Relaxed structures: CuZn(110) on CaZrO3(001) (orthorhombic perovskite structure)

The metal film is strained to fit the substrate, and the learned potential PET-MAD placed it. DFT then relaxed the substrate's upper half and the film's two nearest planes, with the rest of the film rigid.

The interface (8 Ca, 16 Cu, 24 O, 16 Zn and 8 Zr atoms), relaxed in r2SCAN+rVV10:
72
Lattice="5.7553 0 0 0 7.9908 0 0 0 29.674" pbc="T T F"
O 4.909 0.064 5.5
O 4.909 3.932 5.5
O 2.657 5.993 5.687
Ca 0.3 5.993 6.01
Ca 0.242 1.998 6.229
O 2.628 1.997 6.313
Zr 3.162 4.067 6.335
Zr 3.163 7.918 6.335
O 1.221 4.354 7.431
O 1.222 7.632 7.431
O 3.927 4.357 8.133
O 3.927 7.628 8.133
O 5.479 1.998 8.465
Zr 0.063 0.003 9.065
Zr 0.062 3.992 9.065
Ca 2.573 5.993 9.084
Ca 3.201 1.997 9.221
O 0.223 5.993 9.667
O 1.729 0.461 10.206
O 1.729 3.535 10.206
O 4.595 0.476 10.797
O 4.594 3.521 10.796
O 3.115 5.996 11.349
Ca 0.303 2 11.83
Zr 2.929 0.016 11.929
Zr 2.929 3.985 11.928
Ca 5.454 5.998 11.904
O 2.612 2.001 12.537
O 1.03 4.352 12.848
O 1.031 7.643 12.85
O 4.031 4.338 13.631
O 4.033 7.657 13.63
O 5.54 2.004 14.348
Zr 0.208 4.048 14.607
Zr 0.208 7.952 14.609
Ca 3.173 2.006 14.786
Ca 3.172 6.001 15.076
O 5.62 6 15.155
O 1.976 0.125 15.541
O 1.974 3.89 15.542
Zn 1.878 0.092 17.543
Zn 1.879 3.951 17.542
Zn 4.678 4.079 17.797
Zn 4.678 7.956 17.791
Cu 0.271 2.023 17.983
Cu 0.465 6.018 17.991
Cu 3.392 2.022 18.083
Cu 3.206 6.017 18.128
Cu 0.437 0.038 19.804
Cu 0.443 4.026 19.804
Cu 3.259 0.034 19.899
Cu 3.254 4.028 19.902
Zn 1.829 2.03 19.968
Zn 4.744 6.026 20.039
Zn 4.74 2.035 20.107
Zn 1.816 6.03 20.08
Zn 1.846 0.052 22.062
Zn 4.724 0.052 22.062
Cu 0.408 2.049 22.062
Cu 3.285 2.049 22.062
Zn 1.846 4.047 22.062
Zn 4.724 4.047 22.062
Cu 0.408 6.045 22.062
Cu 3.285 6.045 22.062
Cu 0.408 0.052 24.117
Cu 3.285 0.052 24.117
Zn 1.846 2.049 24.117
Zn 4.724 2.049 24.117
Cu 0.408 4.047 24.117
Cu 3.285 4.047 24.117
Zn 1.846 6.045 24.117
Zn 4.724 6.045 24.117

The strained film alone (16 Cu and 16 Zn atoms), relaxed in r2SCAN+rVV10:
32
Lattice="5.7553 0 0 0 7.9908 0 0 0 29.674" pbc="T T F"
Zn 1.839 0.063 17.763
Zn 1.838 3.994 17.762
Zn 4.733 4.058 17.769
Zn 4.733 7.99 17.769
Cu 0.36 2.028 18.005
Cu 3.337 2.029 17.996
Cu 0.456 6.024 18.003
Cu 3.241 6.024 18.004
Cu 3.289 0.036 19.934
Cu 3.287 4.036 19.933
Cu 0.407 0.04 19.953
Zn 1.851 2.035 19.993
Zn 4.72 2.037 20.04
Cu 0.408 4.031 19.953
Zn 1.849 6.032 20.033
Zn 4.726 6.031 19.998
Zn 1.846 0.052 22.062
Zn 4.724 0.052 22.062
Cu 0.408 2.049 22.062
Cu 3.285 2.049 22.062
Zn 1.846 4.047 22.062
Zn 4.724 4.047 22.062
Cu 0.408 6.045 22.062
Cu 3.285 6.045 22.062
Cu 0.408 0.052 24.117
Cu 3.285 0.052 24.117
Zn 1.846 2.049 24.117
Zn 4.724 2.049 24.117
Cu 0.408 4.047 24.117
Cu 3.285 4.047 24.117
Zn 1.846 6.045 24.117
Zn 4.724 6.045 24.117

The substrate's slab alone (8 Ca, 24 O and 8 Zr atoms), relaxed in r2SCAN+rVV10:
40
Lattice="5.7553 0 0 0 7.9908 0 0 0 29.674" pbc="T T F"
O 4.909 0.064 5.5
O 4.909 3.932 5.5
O 2.657 5.993 5.687
Ca 0.3 5.993 6.01
Ca 0.242 1.998 6.229
O 2.628 1.997 6.313
Zr 3.162 4.067 6.335
Zr 3.163 7.918 6.335
O 1.221 4.354 7.431
O 1.222 7.632 7.431
O 3.927 4.357 8.133
O 3.927 7.628 8.133
O 5.479 1.998 8.465
Zr 0.063 0.003 9.065
Zr 0.062 3.992 9.065
Ca 2.573 5.993 9.084
Ca 3.201 1.997 9.221
O 0.223 5.993 9.667
O 1.729 0.461 10.206
O 1.729 3.535 10.206
O 4.596 0.498 10.775
O 4.596 3.496 10.775
O 3.119 5.993 11.332
Ca 0.329 1.998 11.775
Zr 2.949 0.008 11.929
Zr 2.949 3.987 11.929
Ca 5.46 5.993 11.925
O 2.605 1.998 12.541
O 1.059 4.358 12.864
O 1.059 7.627 12.864
O 4.114 4.352 13.559
O 4.114 7.634 13.559
O 5.518 1.997 14.689
Zr 0.298 4.066 14.661
Zr 0.298 7.919 14.661
Ca 3.133 1.997 14.77
Ca 3.19 5.993 14.979
O 5.546 5.993 15.306
O 2.046 0.061 15.495
O 2.046 3.934 15.495

The strained film alone (16 Cu and 16 Zn atoms), relaxed in r2SCAN+rVV10:
32
Lattice="5.7553 0 0 0 7.9908 0 0 0 29.674" pbc="T T F"
Zn 2.102 1.066 17.354
Zn 4.98 1.066 17.354
Zn 2.102 5.061 17.354
Zn 4.98 5.061 17.354
Cu 0.664 3.063 17.586
Cu 3.541 3.063 17.586
Cu 0.664 7.059 17.586
Cu 3.541 7.059 17.586
Cu 0.664 1.064 19.565
Cu 3.541 1.064 19.565
Zn 2.102 3.063 19.627
Zn 4.98 3.063 19.627
Cu 0.664 5.06 19.565
Cu 3.541 5.06 19.565
Zn 2.102 7.058 19.627
Zn 4.98 7.058 19.627
Zn 2.103 1.068 21.681
Zn 4.981 1.068 21.681
Cu 0.664 3.066 21.681
Cu 3.542 3.066 21.681
Zn 2.103 5.064 21.681
Zn 4.981 5.064 21.681
Cu 0.664 7.061 21.681
Cu 3.542 7.061 21.681
Cu 0.664 1.068 23.736
Cu 3.542 1.068 23.736
Zn 2.103 3.066 23.736
Zn 4.981 3.066 23.736
Cu 0.664 5.064 23.736
Cu 3.542 5.064 23.736
Zn 2.103 7.061 23.736
Zn 4.981 7.061 23.736
